Relaxed surfaces of Co7Ge3 (C2/m)

Miller indices refer to the conventional cell with roughly a = 12.6 Å, b = 3.8 Å, c = 5.0 Å, beta = 105.8°. A slab's termination, or an adsorbate's site, needn't be the most stable one. Unless it was free, the lattice is the bulk crystal's, which may come from another functional.

A (310) slab (56 Co and 24 Ge atoms, net moment 86.4 μB), relaxed in r2SCAN with the first 28 atoms held:
80
Lattice="4.9536 0 0 -1.3603 16.7057 0 0 0 25.1556" pbc="T T F"
Co 0.007 1.056 10.915
Ge 2.408 1.053 10.912
Ge -0.749 9.406 10.912
Co 1.804 9.409 10.915
Ge 1.186 7.16 11.46
Co 3.586 7.157 11.457
Co 0.429 15.51 11.457
Ge 2.982 15.513 11.46
Co 2.669 4.917 12.009
Co 0.196 4.951 12.045
Co -0.487 13.269 12.009
Co 1.992 13.304 12.045
Co 1.797 2.691 12.578
Ge 4.273 2.691 12.578
Ge 1.117 11.044 12.578
Co 3.593 11.044 12.578
Co 3.398 0.431 13.111
Co 0.924 0.466 13.146
Co 0.241 8.784 13.111
Co 2.72 8.819 13.146
Co 1.804 6.578 13.699
Ge 4.204 6.575 13.696
Ge 1.047 14.928 13.696
Co 3.6 14.931 13.699
Ge 1.186 4.329 14.244
Co 3.586 4.327 14.241
Co 0.429 12.679 14.241
Ge 2.982 12.682 14.244
Ge 1.196 16.501 6.986
Co -1.276 16.537 7.13
Co 3.477 6.174 7.74
Co 0.216 14.426 7.7
Co 2.677 14.436 7.72
Co 0.989 6.118 7.799
Ge 2.479 3.965 7.854
Ge -0.847 12.292 7.929
Co 0.063 3.956 8.192
Co 1.67 12.136 8.155
Ge 1.208 9.808 8.528
Co 1.827 1.692 8.59
Ge 4.349 1.655 8.601
Co 3.642 10.049 8.671
Co 2.634 7.796 9.133
Co -0.457 16.144 9.233
Co 0.165 7.793 9.264
Co 2.005 16.169 9.332
Ge 1.129 13.83 9.807
Co 3.61 13.872 9.836
Co 1.836 5.499 9.856
Ge 4.272 5.51 9.867
Co 3.409 3.238 10.299
Co 0.971 3.291 10.342
Co 2.721 11.636 10.319
Co 0.221 11.612 10.36
Co 0.215 2.123 14.796
Co 2.669 2.099 14.837
Co -0.535 10.444 14.813
Co 1.981 10.498 14.857
Ge 1.118 8.225 15.288
Co 3.554 8.236 15.3
Co 0.419 16.569 15.319
Ge 2.901 16.611 15.349
Co 2.025 14.272 15.824
Co 0.271 5.943 15.891
Co -0.467 14.297 15.923
Co 2.756 5.939 16.022
Co 1.748 3.687 16.485
Ge 4.182 3.928 16.628
Co 3.563 12.043 16.565
Ge 1.041 12.081 16.555
Co 3.72 1.599 17.001
Co 0.374 9.779 16.963
Ge 1.284 1.443 17.226
Ge 2.911 9.771 17.301
Co -0.553 7.617 17.357
Co 1.913 7.562 17.415
Co 1.353 16.005 17.435
Co -1.14 16.015 17.456
Co 0.352 13.904 18.025
Ge 2.834 13.94 18.17
